Relaxed surfaces of CsKIn2Sb8 (Pmn21)

Miller indices refer to the conventional cell with roughly a = 4.3 Å, b = 10.9 Å, c = 18.6 Å. A slab's termination, or an adsorbate's site, needn't be the most stable one. Unless it was free, the lattice is the bulk crystal's, which may come from another functional.

A (001) slab (4 Cs, 8 In, 4 K and 32 Sb atoms), relaxed in r2SCAN+rVV10 with the first 24 atoms held:
48
Lattice="8.6115 0 0 0 10.8793 0 0 0 35.0391" pbc="T T F"
In 0 0.745 13.834
In 4.306 0.745 13.834
Sb 2.153 9.867 14.357
Sb 6.459 9.867 14.357
K 2.153 6.2 15.074
K 6.459 6.2 15.074
Sb 0 3.165 15.366
Sb 4.306 3.165 15.366
Sb 2.153 2.437 17.129
Sb 6.459 2.437 17.129
Cs 0 10.216 17.52
Cs 4.306 10.216 17.52
Sb 0 6.45 18.142
Sb 4.306 6.45 18.142
In 2.153 4.752 18.773
In 6.459 4.752 18.773
Sb 2.153 9.298 20.474
Sb 6.459 9.298 20.474
Sb 0 7.411 20.816
Sb 4.306 7.411 20.816
Sb 0 2.026 21.041
Sb 4.306 2.026 21.041
Sb 2.153 3.907 21.488
Sb 6.459 3.907 21.488
Cs 2.153 0.417 8.231
Sb 6.459 4.264 8.726
Sb 2.153 4.303 8.771
In 4.334 5.625 9.878
In 8.584 5.625 9.878
Sb 4.359 1.335 11.061
Sb 8.559 1.335 11.061
Sb 2.153 3.212 11.46
Sb 6.459 3.295 11.452
Sb 2.153 8.98 11.686
Sb 6.459 8.992 11.681
Sb 4.309 7.111 12.224
Sb 8.608 7.111 12.224
In 6.459 10.198 23.148
In 2.153 10.196 23.199
Sb 0.007 1.064 23.719
Sb 4.299 1.064 23.719
K 0.014 4.819 24.155
K 4.292 4.819 24.155
Sb 6.459 7.671 24.536
Sb 2.153 7.703 24.588
Sb 4.322 7.686 26.418
Sb 8.595 7.686 26.418
Cs 6.459 0.015 26.868

A (110) slab (6 Cs, 12 In, 6 K and 48 Sb atoms), relaxed in r2SCAN+rVV10 with the first 26 atoms held:
72
Lattice="11.7004 0 0 0 18.6591 0 0 0 28.1829" pbc="T T F"
Sb 11.59 0.85 11.986
Sb 6.265 10.179 12.194
Sb 0.848 13.866 12.365
Sb 1.256 5.208 12.527
Sb 1.742 11.192 12.719
Cs 7.915 1.24 12.846
In 2.042 2.493 12.838
In 9.224 16.213 13.365
K 3.388 17.454 13.37
Sb 9.473 7.407 13.463
Sb 10.001 13.524 13.672
Sb 10.415 4.761 13.836
Sb 4.797 8.416 13.928
Sb 5.855 14.091 14.347
Sb 11.474 17.746 14.255
Sb 6.269 4.195 14.511
Sb 6.798 16.737 14.72
In 7.047 6.884 14.818
K 1.182 8.124 14.813
Cs 8.356 10.57 15.336
In 2.528 11.823 15.345
Sb 2.829 1.862 15.464
Sb 3.314 14.538 15.656
Sb 3.722 4.537 15.818
Sb 10.005 0.85 15.989
Sb 4.68 10.179 16.197
Sb 1.69 4.16 7.908
Cs 10.208 1.673 8.412
Sb 4.056 11.544 8.479
Sb 6.881 11.655 8.572
Sb 3.285 14.28 8.803
Sb 11.041 7.316 9.04
In 2.594 2.125 9.455
Sb 0.624 13.513 9.476
K 5.142 17.408 9.514
Sb 6.506 8.91 9.727
In 11.213 16.083 9.753
K 2.984 7.157 9.911
Sb 11.568 4.779 9.991
Sb 1.52 18.01 10.226
Sb 8.504 16.308 10.456
In 8.729 7.1 10.632
Sb 8.205 4.299 10.834
Cs 10.094 10.608 10.944
Sb 7.374 13.615 10.871
In 4.084 11.716 11.346
Sb 4.522 1.825 11.446
Sb 4.746 14.508 11.467
Sb 5.502 4.526 11.771
Sb 10.769 13.855 16.412
Sb 11.524 5.179 16.716
Sb 0.048 11.155 16.737
In 0.486 2.387 16.837
Cs 6.177 1.278 17.239
Sb 8.896 4.285 17.312
Sb 8.065 13.629 17.349
In 7.541 16.429 17.551
Sb 7.766 6.979 17.727
Sb 3.05 8.681 17.956
Sb 4.702 14.108 18.191
K 1.586 16.487 18.272
In 5.058 6.754 18.429
Sb 9.764 18.24 18.455
Sb 3.946 4.183 18.707
K 11.128 8.079 18.668
In 1.976 11.454 18.728
Sb 5.229 16.646 19.143
Sb 1.285 4.95 19.38
Sb 9.389 2.326 19.611
Sb 0.514 2.215 19.704
Cs 6.063 11.003 19.77
Sb 2.88 13.49 20.275

A (001) slab (2 Cs, 4 In, 2 K and 16 Sb atoms), relaxed in r2SCAN+rVV10 with the first 12 atoms held:
24
Lattice="4.3057 0 0 0 10.8793 0 0 0 34.3218" pbc="T T F"
Sb 2.153 9.298 13.59
Sb 0 7.411 13.932
Sb 0 2.026 14.156
Sb 2.153 3.907 14.604
In 2.153 10.134 16.279
Sb 0 1.012 16.802
K 0 4.68 17.52
Sb 2.153 7.715 17.811
Sb 0 8.442 19.574
Cs 2.153 0.663 19.965
Sb 2.153 4.429 20.587
In 0 6.127 21.218
Sb 0 2.673 8.399
K 2.153 5.489 8.525
Sb 2.153 2.361 10.278
Cs 0 10.228 10.587
Sb 0 6.432 11.261
In 2.153 4.696 11.894
Sb 0 1.721 22.931
Sb 2.153 3.598 23.291
Sb 2.153 8.671 23.487
Sb 0 6.806 23.992
In 0 0.225 25.285
Sb 2.153 9.626 26.227

A (013) slab (4 Cs, 8 In, 4 K and 32 Sb atoms), relaxed in r2SCAN+rVV10 with the first 17 atoms held:
48
Lattice="4.3057 0 0 0 37.5952 0 0 0 27.0499" pbc="T T F"
K 2.153 24.87 11.515
Sb 0 2.277 11.712
Sb 0 13.627 11.701
In 0 37.047 11.99
Sb 2.153 15.435 12.341
Sb 2.153 33.724 12.444
Sb 2.153 28.41 12.712
In 0 30.195 13.13
K 0 9.475 13.46
Cs 2.153 4.775 13.59
In 2.153 21.778 14.007
Sb 0 23.565 14.302
Sb 0 18.285 14.623
Sb 0 36.432 14.766
In 2.153 14.826 15.091
Sb 2.153 11.965 15.22
Sb 2.153 0.692 15.312
Cs 2.153 32.559 8.339
Sb 0 14.156 8.853
Sb 0 8.743 9.077
In 2.153 12.413 9.069
Sb 0 26.999 9.188
In 2.153 5.14 9.725
Sb 2.153 2.278 9.794
Sb 0 22.066 9.841
Sb 2.153 28.735 9.88
Cs 0 17.907 10.28
Sb 2.153 10.022 10.513
Sb 2.153 35.873 10.588
Sb 0 6.562 10.873
Sb 2.153 20.912 11.256
Sb 0 32.262 11.251
Sb 2.153 7.865 15.668
Sb 0 31.469 15.701
Sb 2.153 19.71 15.863
Cs 0 27.142 15.983
Sb 0 16.082 16.428
K 2.153 34.22 16.61
Sb 0 4.494 16.771
Sb 0 11.884 17.136
Sb 0 22.913 17.119
In 0 8.979 17.164
Sb 2.153 30.485 17.253
Sb 2.153 6.137 17.896
In 0 2.026 18.011
Sb 2.153 0.247 18.157
Sb 2.153 24.451 18.155
K 0 19.293 18.415

A (013) slab (4 Cs, 8 In, 4 K and 32 Sb atoms), relaxed in r2SCAN+rVV10 with the first 17 atoms held:
48
Lattice="4.3057 0 0 0 37.5952 0 0 0 27.0499" pbc="T T F"
K 2.153 24.87 11.515
Sb 0 2.277 11.712
Sb 0 13.627 11.701
In 0 37.047 11.99
Sb 2.153 15.435 12.341
Sb 2.153 33.724 12.444
Sb 2.153 28.41 12.712
In 0 30.195 13.13
K 0 9.475 13.46
Cs 2.153 4.775 13.59
In 2.153 21.778 14.007
Sb 0 23.565 14.302
Sb 0 18.285 14.623
Sb 0 36.432 14.766
In 2.153 14.826 15.091
Sb 2.153 11.965 15.22
Sb 2.153 0.692 15.312
Cs 2.153 32.546 8.334
Sb 0 14.128 8.847
Sb 0 8.685 9.098
In 2.153 12.387 9.067
Sb 0 27.04 9.18
In 2.153 5.181 9.729
Sb 2.153 2.309 9.795
Sb 2.153 28.771 9.886
Sb 0 22.065 9.979
Cs 0 17.881 10.231
Sb 2.153 10.003 10.514
Sb 2.153 35.873 10.588
Sb 0 6.558 10.948
Sb 0 32.261 11.249
Sb 2.153 20.803 11.314
Sb 0 31.452 15.702
Sb 2.153 7.835 15.793
Sb 2.153 19.706 15.878
Cs 0 27.105 16.017
Sb 0 16.08 16.434
K 2.153 34.175 16.584
Sb 0 4.427 16.751
Sb 0 11.93 17.141
Sb 0 22.893 17.096
In 0 9.052 17.183
Sb 2.153 30.439 17.24
Sb 2.153 5.99 17.935
In 0 1.972 18.034
Sb 2.153 0.206 18.157
Sb 2.153 24.355 18.234
K 0 19.339 18.439

A (011) slab (4 Cs, 8 In, 4 K and 32 Sb atoms), relaxed in r2SCAN+rVV10 with the first 23 atoms held:
48
Lattice="4.3057 0 0 0 21.5991 0 0 0 34.1315" pbc="T T F"
Sb 2.153 11.453 12.566
In 2.153 4.638 12.857
Sb 0 0.938 13.054
Sb 0 18.031 13.98
Sb 0 7.867 14.181
Sb 0 5.071 14.638
K 2.153 15.123 14.782
In 2.153 11.2 15.394
Sb 2.153 19.365 15.38
Cs 2.153 2.163 15.93
Sb 2.153 8.428 16.032
Sb 0 12.6 16.543
Sb 2.153 17.59 17.588
Sb 0 0.073 18.21
K 0 6.298 18.168
Sb 0 10.773 18.72
In 0 18.927 18.843
Sb 2.153 3.522 19.496
Cs 0 15.034 19.483
Sb 2.153 0.728 20.013
Sb 2.153 12.02 20.178
Sb 2.153 7.575 20.936
In 0 3.832 21.281
Sb 0 16.183 8.748
K 0 0.614 9.15
Sb 0 4.244 9.389
Sb 2.153 11.774 9.443
In 0 13.552 9.731
Sb 2.153 19.58 10.101
Sb 2.153 5.862 10.256
Cs 0 8.904 10.317
Sb 2.153 16.79 10.58
Sb 2.153 2.12 11.566
In 0 19.928 11.904
Sb 0 13.367 12.613
Sb 0 18.797 21.692
Sb 2.153 16.926 22.019
In 2.153 10.109 22.248
Sb 0 6.41 22.468
Sb 0 2.003 23.498
Sb 0 13.377 23.532
Sb 0 10.566 24.011
K 2.153 20.539 24.1
Sb 2.153 3.637 24.361
In 2.153 16.734 24.927
Cs 2.153 7.697 25.319
Sb 2.153 13.91 25.383
Sb 0 18.277 26.011

A (011) slab (4 Cs, 8 In, 4 K and 32 Sb atoms), relaxed in r2SCAN+rVV10 with the first 23 atoms held:
48
Lattice="4.3057 0 0 0 21.5991 0 0 0 34.1315" pbc="T T F"
Sb 2.153 11.453 12.566
In 2.153 4.638 12.857
Sb 0 0.938 13.054
Sb 0 18.031 13.98
Sb 0 7.867 14.181
Sb 0 5.071 14.638
K 2.153 15.123 14.782
In 2.153 11.2 15.394
Sb 2.153 19.365 15.38
Cs 2.153 2.163 15.93
Sb 2.153 8.428 16.032
Sb 0 12.6 16.543
Sb 2.153 17.59 17.588
Sb 0 0.073 18.21
K 0 6.298 18.168
Sb 0 10.773 18.72
In 0 18.927 18.843
Sb 2.153 3.522 19.496
Cs 0 15.034 19.483
Sb 2.153 0.728 20.013
Sb 2.153 12.02 20.178
Sb 2.153 7.575 20.936
In 0 3.832 21.281
Sb 0 16.177 8.739
K 0 0.607 9.142
Sb 0 4.236 9.402
Sb 2.153 11.77 9.361
In 0 13.532 9.698
Sb 2.153 19.568 10.099
Sb 2.153 5.862 10.257
Cs 0 8.921 10.313
Sb 2.153 16.776 10.574
Sb 2.153 2.125 11.563
In 0 19.929 11.906
Sb 0 13.378 12.587
Sb 0 18.817 21.692
Sb 2.153 16.951 22.051
In 2.153 10.107 22.244
Sb 0 6.403 22.47
Sb 0 2.053 23.525
Sb 0 13.378 23.534
Sb 0 10.569 24.014
K 2.153 20.612 24.08
Sb 2.153 3.657 24.446
In 2.153 16.722 24.967
Cs 2.153 7.683 25.319
Sb 2.153 13.901 25.388
Sb 0 18.298 25.894
